Relaxed structures: P2/c GdTaO4(001) on Pmc21 AlGaN2(100) [wurtzite (11-20)]

1 cell of GdTaO4(001) on 1 of AlGaN2(100), with [100] along [001]; the film is strained by −0.5% and −1.0% in the plane and +0.7% along its normal. The learned potential PET-MAD placed the film on the substrate, for up to three pairs of terminations. DFT then relaxed up to 6 Å on each side of the interface, with the rest of the substrate held and the rest of the film rigid, and the same atoms of each slab alone.

The interface (12 Al, 12 Ga, 7 Gd, 24 N, 28 O and 7 Ta atoms), relaxed in r2SCAN+rVV10:
90
Lattice="5.0877 0 0 0 5.4351 0 0 0 50.4" pbc="T T F"
N 0.616 0.947 7.069
N 3.158 4.485 7.069
Ga 2.424 0.736 7.248
Ga 4.968 4.695 7.248
Al 0.004 1.836 8.576
N 3.204 1.845 8.601
N 0.656 3.588 8.602
Al 2.545 3.597 8.575
Ga 2.541 0.906 10.202
N 0.579 0.953 10.178
N 3.122 4.481 10.178
Ga 5.083 4.528 10.202
N 3.194 1.85 11.752
Al 5.086 1.818 11.753
N 0.649 3.585 11.752
Al 2.541 3.617 11.753
N 0.58 0.944 13.321
Ga 2.542 0.915 13.321
N 3.124 4.491 13.321
Ga 5.086 4.52 13.321
Al 0 1.816 14.891
N 3.199 1.854 14.891
N 0.655 3.581 14.891
Al 2.544 3.619 14.891
N 0.58 0.944 16.462
Ga 2.542 0.915 16.462
N 3.124 4.491 16.462
Ga 5.086 4.52 16.462
Al 0 1.816 18.033
N 3.199 1.854 18.033
N 0.655 3.581 18.033
Al 2.544 3.619 18.033
N 0.59 0.938 19.593
Ga 2.547 0.914 19.602
Ga 0.003 4.519 19.609
N 3.133 4.495 19.594
Al 0.008 1.815 21.152
N 3.207 1.851 21.167
N 0.662 3.584 21.193
Al 2.555 3.618 21.155
N 0.608 0.935 22.704
N 3.142 4.505 22.706
Ga 2.567 0.922 22.763
Ga 0.013 4.519 22.782
Al 5.086 1.816 24.225
Al 2.587 3.6 24.24
N 3.229 1.868 24.316
N 0.681 3.584 24.412
O 0.544 0.733 25.561
O 3.378 4.436 25.593
Ta 0.133 4.445 26.324
Gd 2.659 1.204 26.52
O 1.233 3.081 27.062
O 3.964 4.986 27.839
O 1.209 0.115 27.899
O 3.78 2.159 28.224
Ta 4.887 0.898 29.11
Gd 2.337 3.841 29.054
O 1.011 2.13 29.847
O 3.575 0.239 30.392
O 0.837 4.969 30.499
O 3.422 3.047 30.952
Gd 2.051 1.333 31.757
Ta 4.597 4.245 31.756
O 0.678 3.043 32.561
O 3.271 4.968 33.033
O 0.526 0.224 33.142
O 3.118 2.149 33.614
Ta 4.287 0.948 34.419
Gd 1.744 3.86 34.418
O 0.371 2.149 35.223
O 2.963 0.226 35.695
O 0.219 4.969 35.806
O 2.809 3.047 36.277
Gd 1.438 1.333 37.081
Ta 3.984 4.245 37.081
O 0.066 3.043 37.885
O 2.653 5.031 38.279
O 5.028 0.201 38.508
O 2.546 2.221 38.902
Ta 3.688 0.997 39.713
Gd 1.158 3.901 39.729
O 4.853 2.209 40.561
O 2.353 0.168 40.804
O 4.81 5.075 41.285
O 2.18 2.983 41.619
Gd 0.977 1.312 42.334
Ta 3.499 4.112 42.376
O 4.595 2.922 43.257
O 2.597 5.329 43.418

The strained slab of P2/c GdTaO4(001) alone (7 Gd, 28 O and 7 Ta atoms), relaxed in r2SCAN+rVV10:
42
Lattice="5.0877 0 0 0 5.4351 0 0 0 32" pbc="T T F"
O 0.88 5.329 6.957
O 4 2.956 7.121
Gd 2.547 1.302 7.994
Ta 0.016 4.117 8.025
O 1.335 2.968 8.752
O 3.781 5.068 9.118
O 1.143 0.146 9.569
O 3.767 2.197 9.813
Ta 4.907 0.973 10.68
Gd 2.357 3.893 10.664
O 0.95 2.203 11.492
O 3.57 0.194 11.892
O 0.851 5.012 12.122
O 3.442 3.038 12.534
Gd 2.071 1.325 13.338
Ta 4.617 4.236 13.337
O 0.698 3.034 14.142
O 3.291 4.96 14.614
O 0.546 0.215 14.724
O 3.138 2.14 15.196
Ta 4.307 0.939 16.001
Gd 1.764 3.852 16
O 0.391 2.141 16.805
O 2.983 0.217 17.276
O 0.24 4.961 17.387
O 2.829 3.038 17.858
Gd 1.459 1.325 18.663
Ta 4.004 4.236 18.662
O 0.086 3.034 19.467
O 2.673 5.022 19.86
O 5.048 0.193 20.089
O 2.566 2.212 20.483
Ta 3.708 0.989 21.294
Gd 1.178 3.893 21.311
O 4.873 2.2 22.142
O 2.373 0.16 22.386
O 4.83 5.066 22.866
O 2.2 2.974 23.2
Gd 0.997 1.304 23.915
Ta 3.519 4.103 23.957
O 4.615 2.914 24.838
O 2.617 5.32 25

The interface (12 Al, 12 Ga, 7 Gd, 24 N, 28 O and 7 Ta atoms), relaxed in r2SCAN+rVV10:
90
Lattice="5.0877 0 0 0 5.4351 0 0 0 50.4" pbc="T T F"
N 3.234 1.844 7.001
N 0.689 3.591 7.001
Al 4.994 1.993 7.213
Al 2.449 3.441 7.216
Ga 2.554 0.9 8.517
Ga 0.01 4.534 8.519
N 0.597 0.937 8.569
N 3.14 4.497 8.571
N 3.195 1.841 10.135
N 0.65 3.593 10.135
Al 0.003 1.819 10.16
Al 2.546 3.615 10.161
N 0.588 0.94 11.713
Ga 2.547 0.913 11.709
Ga 0.003 4.521 11.709
N 3.132 4.494 11.713
Al 0 1.816 13.278
N 3.199 1.854 13.278
N 0.655 3.581 13.278
Al 2.544 3.619 13.278
N 0.58 0.944 14.849
Ga 2.542 0.915 14.849
N 3.124 4.491 14.849
Ga 5.086 4.52 14.849
Al 0 1.816 16.419
N 3.199 1.854 16.419
N 0.655 3.581 16.419
Al 2.544 3.619 16.419
N 0.58 0.944 17.99
Ga 2.542 0.915 17.99
N 3.124 4.491 17.99
Ga 5.086 4.52 17.99
Al 5.084 1.826 19.567
N 3.193 1.863 19.553
N 0.649 3.594 19.56
Al 2.539 3.63 19.561
Ga 2.534 0.939 21.122
N 3.117 4.519 21.12
Ga 5.073 4.547 21.112
N 0.573 0.97 21.159
N 3.187 1.901 22.676
Al 5.074 1.863 22.741
N 0.647 3.622 22.682
Al 2.535 3.663 22.715
Ga 2.517 0.934 24.192
N 3.119 4.562 24.245
Ga 5.026 4.607 24.164
N 0.576 0.994 24.349
O 0.52 3.513 25.603
O 3.337 1.755 25.655
Ta 0.079 1.813 26.349
Gd 2.614 4.028 26.533
O 1.197 0.455 27.054
O 3.936 2.404 27.855
O 1.186 2.943 27.933
O 3.748 5.004 28.231
Gd 2.313 1.25 29.071
Ta 4.863 3.749 29.126
O 0.978 4.989 29.862
O 3.547 3.095 30.406
O 0.812 2.392 30.52
O 3.395 0.468 30.971
Ta 4.57 1.666 31.775
Gd 2.024 4.19 31.775
O 0.651 0.464 32.579
O 3.244 2.39 33.052
O 0.499 3.081 33.161
O 3.091 5.005 33.633
Gd 1.718 1.282 34.437
Ta 4.26 3.805 34.438
O 0.344 5.006 35.242
O 2.936 3.082 35.714
O 0.193 2.391 35.824
O 2.782 0.468 36.296
Ta 3.957 1.666 37.099
Gd 1.412 4.19 37.1
O 0.039 0.464 37.904
O 2.626 2.452 38.298
O 5.001 3.058 38.526
O 2.519 5.078 38.921
Gd 1.131 1.323 39.748
Ta 3.661 3.854 39.732
O 4.826 5.066 40.579
O 2.326 3.025 40.823
O 4.784 2.496 41.303
O 2.153 0.404 41.637
Ta 3.472 1.534 42.395
Gd 0.95 4.169 42.352
O 4.568 0.344 43.275
O 2.57 2.75 43.437
